Relaxed structures from a DFT study of a free-standing (001) film of 2 cation layers cut from tetragonal (P42/nmc) Hf0.5Zr0.5O2; indexed on a 3.6 × 3.6 × 5.2 Å cell, Hf and Zr in alternate planes, bare

They can include metastable forms, forms that only their symmetry keeps from distorting, and reference structures, such as a clean host or a free molecule. Many lattices were held, and may come from another functional. Learned potentials proposed many of the starting structures, and made any amorphous part.

A film (2 Hf, 8 O and 2 Zr atoms), relaxed in r2SCAN+rVV10:
12
Lattice="5.0628 0 0 0 5.0632 0 0 0 18.5" pbc="T T F"
O 1.69 1.359 6.998
O 4.204 3.716 7.004
Zr 2.947 0.01 7.808
Hf 0.416 2.537 8.012
O 4.272 1.119 8.791
O 1.631 3.951 8.783
O 1.64 1.412 9.709
O 4.279 3.644 9.717
Hf 0.433 5.056 10.488
Zr 2.966 2.519 10.693
O 4.223 1.171 11.502
O 1.708 3.877 11.495
